Relaxed structures: Bi2Sn3As6

In Bi2Sn3As6, every As atom was replaced by P or Sb. Each began in the structure of Bi2Sn3As6, and the atoms and the lattice relaxed within its symmetry.

Bi2Sn3As6 (R3m), relaxed in vdW-DF2 (VASP):
{"group": "R3m", "cell": {"a": 4.326, "c": 61.674}, "sites": [["As", "3a", 0, 0, 0.0894], ["As", "3a", 0, 0, 0.28], ["As", "3a", 0, 0, 0.361], ["As", "3a", 0, 0, 0.5519], ["As", "3a", 0, 0, 0.6324], ["As", "3a", 0, 0, 0.8201], ["Bi", "3a", 0, 0, 0.1781], ["Bi", "3a", 0, 0, 0.4476], ["Sn", "3a", 0, 0, 0.001], ["Sn", "3a", 0, 0, 0.7208], ["Sn", "3a", 0, 0, 0.907]]}

Bi2Sn3As6 (R3m), relaxed in r2SCAN+SOC (our DFT code):
{"group": "R3m", "cell": {"a": 4.12, "c": 57.142}, "sites": [["As", "3a", 0, 0, 0.1812], ["As", "3a", 0, 0, 0.3671], ["As", "3a", 0, 0, 0.4476], ["As", "3a", 0, 0, 0.6398], ["As", "3a", 0, 0, 0.7212], ["As", "3a", 0, 0, 0.9133], ["Bi", "3a", 0, 0, 0.5514], ["Bi", "3a", 0, 0, 0.8207], ["Sn", "3a", 0, 0, 0.091], ["Sn", "3a", 0, 0, 0.2772], ["Sn", "3a", 0, 0, 0.9999]]}

Bi2Sn3As6 (R3m), relaxed in HSE06 (our DFT code):
{"group": "R3m", "cell": {"a": 4.121, "c": 56.659}, "sites": [["As", "3a", 0, 0, 0.0883], ["As", "3a", 0, 0, 0.2787], ["As", "3a", 0, 0, 0.3602], ["As", "3a", 0, 0, 0.5517], ["As", "3a", 0, 0, 0.6321], ["As", "3a", 0, 0, 0.8194], ["Bi", "3a", 0, 0, 0.1796], ["Bi", "3a", 0, 0, 0.4488], ["Sn", "3a", 0, 0, 0.7222], ["Sn", "3a", 0, 0, 0.9086], ["Sn", "3a", 0, 0, 0.9998]]}

Bi2Sn3P6 (R3m), unstable to distortion according to a learned potential, relaxed in vdW-DF2 (VASP):
{"group": "R3m", "cell": {"a": 4.147, "c": 59.898}, "sites": [["Bi", "3a", 0, 0, 0.1785], ["Bi", "3a", 0, 0, 0.447], ["P", "3a", 0, 0, 0.0891], ["P", "3a", 0, 0, 0.2818], ["P", "3a", 0, 0, 0.36], ["P", "3a", 0, 0, 0.5536], ["P", "3a", 0, 0, 0.6311], ["P", "3a", 0, 0, 0.8208], ["Sn", "3a", 0, 0, 0.7197], ["Sn", "3a", 0, 0, 0.9081], ["Sn", "3a", 0, 0, 0.9998]]}

Bi2Sn3P6 (R3m), unstable to distortion according to a learned potential, relaxed in r2SCAN+SOC (our DFT code):
{"group": "R3m", "cell": {"a": 3.949, "c": 55.291}, "sites": [["Bi", "3a", 0, 0, 0.5515], ["Bi", "3a", 0, 0, 0.8199], ["P", "3a", 0, 0, 0.181], ["P", "3a", 0, 0, 0.3684], ["P", "3a", 0, 0, 0.4458], ["P", "3a", 0, 0, 0.6413], ["P", "3a", 0, 0, 0.7198], ["P", "3a", 0, 0, 0.9145], ["Sn", "3a", 0, 0, 0.0014], ["Sn", "3a", 0, 0, 0.0892], ["Sn", "3a", 0, 0, 0.2778]]}

Bi2Sn3P6 (R3m), unstable to distortion according to a learned potential, relaxed in HSE06 (our DFT code):
{"group": "R3m", "cell": {"a": 3.964, "c": 54.305}, "sites": [["Bi", "3a", 0, 0, 0.5516], ["Bi", "3a", 0, 0, 0.8194], ["P", "3a", 0, 0, 0.1799], ["P", "3a", 0, 0, 0.3691], ["P", "3a", 0, 0, 0.446], ["P", "3a", 0, 0, 0.6415], ["P", "3a", 0, 0, 0.7195], ["P", "3a", 0, 0, 0.9128], ["Sn", "3a", 0, 0, 0.0024], ["Sn", "3a", 0, 0, 0.0891], ["Sn", "3a", 0, 0, 0.2792]]}

Bi2Sn3Sb6 (R3m), relaxed in vdW-DF2 (VASP):
{"group": "R3m", "cell": {"a": 4.626, "c": 65.273}, "sites": [["Bi", "3a", 0, 0, 0.178], ["Bi", "3a", 0, 0, 0.448], ["Sb", "3a", 0, 0, 0.0898], ["Sb", "3a", 0, 0, 0.2771], ["Sb", "3a", 0, 0, 0.3619], ["Sb", "3a", 0, 0, 0.5509], ["Sb", "3a", 0, 0, 0.6342], ["Sb", "3a", 0, 0, 0.8199], ["Sn", "3a", 0, 0, 0.0018], ["Sn", "3a", 0, 0, 0.7214], ["Sn", "3a", 0, 0, 0.9064]]}

Bi2Sn3Sb6 (R3m), relaxed in r2SCAN+SOC (our DFT code):
{"group": "R3m", "cell": {"a": 4.418, "c": 60.78}, "sites": [["Bi", "3a", 0, 0, 0.5517], ["Bi", "3a", 0, 0, 0.8212], ["Sb", "3a", 0, 0, 0.1814], ["Sb", "3a", 0, 0, 0.3647], ["Sb", "3a", 0, 0, 0.4487], ["Sb", "3a", 0, 0, 0.6385], ["Sb", "3a", 0, 0, 0.7236], ["Sb", "3a", 0, 0, 0.9128], ["Sn", "3a", 0, 0, 0.0918], ["Sn", "3a", 0, 0, 0.2771], ["Sn", "3a", 0, 0, 0.9989]]}

Bi2Sn3Sb6 (R3m), relaxed in HSE06 (our DFT code):
{"group": "R3m", "cell": {"a": 4.396, "c": 60.519}, "sites": [["Bi", "3a", 0, 0, 0.1792], ["Bi", "3a", 0, 0, 0.449], ["Sb", "3a", 0, 0, 0.0887], ["Sb", "3a", 0, 0, 0.2759], ["Sb", "3a", 0, 0, 0.3615], ["Sb", "3a", 0, 0, 0.5505], ["Sb", "3a", 0, 0, 0.6344], ["Sb", "3a", 0, 0, 0.8192], ["Sn", "3a", 0, 0, 0.001], ["Sn", "3a", 0, 0, 0.7226], ["Sn", "3a", 0, 0, 0.9076]]}

Bi2Sn3P6 (R3m), held on the lattice of Bi2Sn3As6, relaxed in vdW-DF2 (VASP):
{"group": "R3m", "cell": {"a": 4.326, "c": 61.674}, "sites": [["Bi", "3a", 0, 0, 0.1776], ["Bi", "3a", 0, 0, 0.4456], ["P", "3a", 0, 0, 0.0896], ["P", "3a", 0, 0, 0.2837], ["P", "3a", 0, 0, 0.3598], ["P", "3a", 0, 0, 0.5548], ["P", "3a", 0, 0, 0.6315], ["P", "3a", 0, 0, 0.8216], ["Sn", "3a", 0, 0, 0.7176], ["Sn", "3a", 0, 0, 0.9077], ["Sn", "3a", 0, 0, 0.9999]]}

Bi2Sn3P6 (R3m), held on the lattice of Bi2Sn3As6, relaxed in r2SCAN+SOC (our DFT code):
{"group": "R3m", "cell": {"a": 4.12, "c": 57.138}, "sites": [["Bi", "3a", 0, 0, 0.1782], ["Bi", "3a", 0, 0, 0.444], ["P", "3a", 0, 0, 0.0853], ["P", "3a", 0, 0, 0.2835], ["P", "3a", 0, 0, 0.3589], ["P", "3a", 0, 0, 0.5577], ["P", "3a", 0, 0, 0.6328], ["P", "3a", 0, 0, 0.8202], ["Sn", "3a", 0, 0, 0.7185], ["Sn", "3a", 0, 0, 0.9118], ["Sn", "3a", 0, 0, 0.9983]]}

Bi2Sn3P6 (R3m), held on the lattice of Bi2Sn3As6, relaxed in HSE06 (our DFT code):
{"group": "R3m", "cell": {"a": 4.121, "c": 56.661}, "sites": [["Bi", "3a", 0, 0, 0.1788], ["Bi", "3a", 0, 0, 0.4457], ["P", "3a", 0, 0, 0.0875], ["P", "3a", 0, 0, 0.2827], ["P", "3a", 0, 0, 0.3587], ["P", "3a", 0, 0, 0.5564], ["P", "3a", 0, 0, 0.6315], ["P", "3a", 0, 0, 0.8209], ["Sn", "3a", 0, 0, 0.7185], ["Sn", "3a", 0, 0, 0.9108], ["Sn", "3a", 0, 0, 0.9981]]}
